Relaxed structures from a DFT study of AlCl2 adsorbed on Al/Co-terminated CoAl(110)

They can include metastable forms and reference structures, such as a clean host or a free molecule. Learned potentials proposed many of the starting structures, and made any amorphous part.

A slab (Al33Cl2Co32), relaxed in rev-vdW-DF2 with the first 32 atoms held:
67
Lattice="9.8332 0 0 -3.2777 9.2708 0 0 0 22.5" pbc="T T F"
Al 0 0 6
Co 2.458 0 6
Al 4.917 0 6
Co 7.375 0 6
Co -0.819 2.318 6
Al 1.639 2.318 6
Co 4.097 2.318 6
Al 6.555 2.318 6
Al -1.639 4.635 6
Co 0.819 4.635 6
Al 3.278 4.635 6
Co 5.736 4.635 6
Co -2.458 6.953 6
Al 0 6.953 6
Co 2.458 6.953 6
Al 4.917 6.953 6
Co 0.819 1.159 8.007
Al 3.278 1.159 8.007
Co 5.736 1.159 8.007
Al 8.194 1.159 8.007
Al 0 3.477 8.007
Co 2.458 3.477 8.007
Al 4.917 3.477 8.007
Co 7.375 3.477 8.007
Co -0.819 5.794 8.007
Al 1.639 5.794 8.007
Co 4.097 5.794 8.007
Al 6.555 5.794 8.007
Al -1.639 8.112 8.007
Co 0.819 8.112 8.007
Al 3.278 8.112 8.007
Co 5.736 8.112 8.007
Al 0.002 0.003 10.015
Co 2.459 0.001 9.999
Al 4.917 0.002 10.01
Co -0.819 2.318 9.999
Al 1.631 2.307 10.016
Co 4.086 2.32 9.993
Al 6.559 2.314 10.014
Al -1.637 4.637 10.01
Co 0.825 4.626 9.993
Al 3.286 4.647 10.04
Co 5.725 4.646 10.011
Co 2.472 6.946 10.011
Al -0.005 6.955 10.014
Al 4.916 6.952 10.047
Co 7.369 6.958 9.992
Co 4.104 9.268 9.991
Co 5.741 1.143 11.931
Co 0.814 1.152 11.945
Co 7.384 3.487 11.934
Co -0.836 5.793 11.931
Co 0.826 8.125 11.933
Co 5.755 8.139 11.943
Co 2.46 3.479 11.965
Al 8.19 1.175 12.145
Al 4.936 3.427 12.071
Al 1.585 5.796 12.071
Co 4.098 5.796 12.08
Al 6.575 5.798 12.105
Al -1.622 8.114 12.145
Al 3.274 8.132 12.104
Al 3.282 1.173 12.151
Al 0.012 3.485 12.151
Al 2.8 3.947 14.131
Cl 4.068 5.776 14.495
Cl 2.27 3.171 16.02

A slab (Al33Cl2Co32), relaxed in rev-vdW-DF2 with the first 32 atoms held:
67
Lattice="9.8332 0 0 -3.2777 9.2708 0 0 0 22.5" pbc="T T F"
Al 0 0 6
Co 2.458 0 6
Al 4.917 0 6
Co 7.375 0 6
Co -0.819 2.318 6
Al 1.639 2.318 6
Co 4.097 2.318 6
Al 6.555 2.318 6
Al -1.639 4.635 6
Co 0.819 4.635 6
Al 3.278 4.635 6
Co 5.736 4.635 6
Co -2.458 6.953 6
Al 0 6.953 6
Co 2.458 6.953 6
Al 4.917 6.953 6
Co 0.819 1.159 8.007
Al 3.278 1.159 8.007
Co 5.736 1.159 8.007
Al 8.194 1.159 8.007
Al 0 3.477 8.007
Co 2.458 3.477 8.007
Al 4.917 3.477 8.007
Co 7.375 3.477 8.007
Co -0.819 5.794 8.007
Al 1.639 5.794 8.007
Co 4.097 5.794 8.007
Al 6.555 5.794 8.007
Al -1.639 8.112 8.007
Co 0.819 8.112 8.007
Al 3.278 8.112 8.007
Co 5.736 8.112 8.007
Al -0.002 0.005 10.027
Co 2.454 0.003 9.991
Al 1.634 2.318 10.028
Co 4.091 2.301 9.98
Al 6.559 2.315 10.036
Co 8.993 2.333 10.025
Al -1.637 4.634 10.036
Co 0.82 4.635 10.005
Al 3.266 4.622 10.011
Co 5.737 4.635 9.992
Co 2.478 6.939 10.008
Co -2.445 6.964 9.981
Al 0.012 6.96 10.009
Al 4.925 6.968 10.011
Al 1.637 9.256 10.008
Co 4.098 9.27 10.005
Co 5.719 1.105 11.925
Co -0.778 5.827 11.926
Co 0.827 8.107 11.938
Co 0.817 1.16 11.951
Al 4.9 3.436 12
Co 2.465 3.468 11.964
Co 7.387 3.468 12.04
Co 4.12 5.776 11.952
Al 6.583 5.824 12.006
Co 5.746 8.111 11.961
Al 3.268 1.139 12.148
Al 8.194 1.138 12.14
Al 0.02 3.483 12.141
Al -1.624 8.127 12.148
Al 1.668 5.804 12.159
Al 3.28 8.079 12.161
Al 4.608 5.398 14.095
Cl 6.621 4.007 14.254
Cl 4.108 5.71 16.113

A slab (Al33Cl2Co32), relaxed in rev-vdW-DF2 with the first 32 atoms held:
67
Lattice="9.8332 0 0 -3.2777 9.2708 0 0 0 22.5" pbc="T T F"
Al 0 0 6
Co 2.458 0 6
Al 4.917 0 6
Co 7.375 0 6
Co -0.819 2.318 6
Al 1.639 2.318 6
Co 4.097 2.318 6
Al 6.555 2.318 6
Al -1.639 4.635 6
Co 0.819 4.635 6
Al 3.278 4.635 6
Co 5.736 4.635 6
Co -2.458 6.953 6
Al 0 6.953 6
Co 2.458 6.953 6
Al 4.917 6.953 6
Co 0.819 1.159 8.007
Al 3.278 1.159 8.007
Co 5.736 1.159 8.007
Al 8.194 1.159 8.007
Al 0 3.477 8.007
Co 2.458 3.477 8.007
Al 4.917 3.477 8.007
Co 7.375 3.477 8.007
Co -0.819 5.794 8.007
Al 1.639 5.794 8.007
Co 4.097 5.794 8.007
Al 6.555 5.794 8.007
Al -1.639 8.112 8.007
Co 0.819 8.112 8.007
Al 3.278 8.112 8.007
Co 5.736 8.112 8.007
Co 2.45 0.001 10.001
Al 4.907 0.006 10.016
Co 7.372 0 9.997
Co -0.817 2.31 10
Al 1.638 2.318 10.022
Co 4.093 2.325 10.001
Al 6.554 2.317 10.001
Al -1.63 4.629 10.018
Co 0.828 4.635 10
Al 3.28 4.638 10.028
Co 5.74 4.639 10.006
Co 7.373 6.948 10.006
Al 0 6.955 10.001
Co 2.458 6.955 9.997
Al 4.917 6.953 10.014
Al 6.553 9.267 10.028
Co 5.735 1.194 11.926
Co 7.374 3.433 11.922
Co 2.457 3.477 11.95
Co -0.778 5.81 11.922
Co 0.785 8.101 11.926
Co 0.818 1.16 11.95
Co 4.125 5.834 11.968
Co 5.707 8.071 11.97
Al 3.282 1.156 12.139
Al -0.006 3.48 12.133
Al 3.225 8.149 12.105
Al 8.199 1.119 12.169
Al 4.907 3.51 12.164
Al 1.678 5.802 12.169
Al 6.617 5.75 12.158
Al -1.674 8.11 12.164
Al 4.919 6.944 14.013
Cl 6.489 5.839 15.051
Cl 3.573 7.883 15.387

A slab (Al33Cl2Co32), relaxed in rev-vdW-DF2 with the first 32 atoms held:
67
Lattice="9.8332 0 0 -3.2777 9.2708 0 0 0 22.5" pbc="T T F"
Al 0 0 6
Co 2.458 0 6
Al 4.917 0 6
Co 7.375 0 6
Co -0.819 2.318 6
Al 1.639 2.318 6
Co 4.097 2.318 6
Al 6.555 2.318 6
Al -1.639 4.635 6
Co 0.819 4.635 6
Al 3.278 4.635 6
Co 5.736 4.635 6
Co -2.458 6.953 6
Al 0 6.953 6
Co 2.458 6.953 6
Al 4.917 6.953 6
Co 0.819 1.159 8.007
Al 3.278 1.159 8.007
Co 5.736 1.159 8.007
Al 8.194 1.159 8.007
Al 0 3.477 8.007
Co 2.458 3.477 8.007
Al 4.917 3.477 8.007
Co 7.375 3.477 8.007
Co -0.819 5.794 8.007
Al 1.639 5.794 8.007
Co 4.097 5.794 8.007
Al 6.555 5.794 8.007
Al -1.639 8.112 8.007
Co 0.819 8.112 8.007
Al 3.278 8.112 8.007
Co 5.736 8.112 8.007
Al 0 0 10.022
Co 2.455 0.008 10
Al 4.918 0.001 10.001
Co -0.811 2.317 10.001
Al 1.641 2.321 10.028
Co 4.099 2.318 9.998
Al 6.564 2.312 10.016
Al -1.639 4.634 10.001
Co 0.821 4.641 10.005
Al 3.278 4.636 10.015
Co 5.736 4.633 9.998
Al -0.009 6.959 10.018
Co 2.454 6.95 10.005
Al 4.914 6.95 10.028
Co 7.366 6.953 10
Co 4.101 9.264 10
Co 5.736 1.124 11.926
Co 7.409 3.488 11.926
Co -0.859 5.78 11.923
Co 0.82 8.154 11.923
Co 0.821 1.159 11.95
Co 2.486 3.516 11.969
Co 4.069 5.755 11.969
Co 5.736 8.11 11.95
Al 8.19 1.162 12.138
Al 4.969 3.439 12.111
Al -1.634 8.109 12.134
Al 3.272 1.198 12.169
Al 0.035 3.48 12.165
Al 1.579 5.837 12.15
Al 6.517 5.787 12.169
Al 3.286 8.078 12.165
Al 3.265 4.631 14.014
Cl 1.724 5.732 15.086
Cl 4.636 3.67 15.354

A slab (Al33Cl2Co32), relaxed in rev-vdW-DF2 with the first 32 atoms held:
67
Lattice="9.8332 0 0 -3.2777 9.2708 0 0 0 22.5" pbc="T T F"
Al 0 0 6
Co 2.458 0 6
Al 4.917 0 6
Co 7.375 0 6
Co -0.819 2.318 6
Al 1.639 2.318 6
Co 4.097 2.318 6
Al 6.555 2.318 6
Al -1.639 4.635 6
Co 0.819 4.635 6
Al 3.278 4.635 6
Co 5.736 4.635 6
Co -2.458 6.953 6
Al 0 6.953 6
Co 2.458 6.953 6
Al 4.917 6.953 6
Co 0.819 1.159 8.007
Al 3.278 1.159 8.007
Co 5.736 1.159 8.007
Al 8.194 1.159 8.007
Al 0 3.477 8.007
Co 2.458 3.477 8.007
Al 4.917 3.477 8.007
Co 7.375 3.477 8.007
Co -0.819 5.794 8.007
Al 1.639 5.794 8.007
Co 4.097 5.794 8.007
Al 6.555 5.794 8.007
Al -1.639 8.112 8.007
Co 0.819 8.112 8.007
Al 3.278 8.112 8.007
Co 5.736 8.112 8.007
Al 0.001 0 10.021
Co 2.456 0.008 10
Al 4.918 0.001 10.001
Co -0.811 2.316 10.001
Al 1.641 2.321 10.028
Co 4.099 2.318 9.996
Al 6.565 2.311 10.016
Al -1.639 4.634 10.001
Co 0.821 4.641 10.007
Al 3.278 4.636 10.014
Co 5.737 4.633 9.996
Co 2.453 6.949 10.007
Al -0.009 6.959 10.018
Al 4.914 6.95 10.028
Co 7.366 6.953 10
Co 4.101 9.264 10.001
Co 5.737 1.124 11.926
Co 0.821 1.158 11.95
Co 7.408 3.488 11.926
Co -0.861 5.778 11.922
Co 5.738 8.111 11.95
Co 0.821 8.157 11.922
Co 2.487 3.516 11.969
Co 4.069 5.754 11.968
Al 8.19 1.162 12.139
Al 4.969 3.44 12.102
Al -1.633 8.108 12.133
Al 3.272 1.199 12.17
Al 0.035 3.478 12.163
Al 1.576 5.839 12.165
Al 6.516 5.786 12.169
Al 3.288 8.079 12.163
Al 3.273 4.639 14.012
Cl 1.686 5.762 15.018
Cl 4.59 3.709 15.416
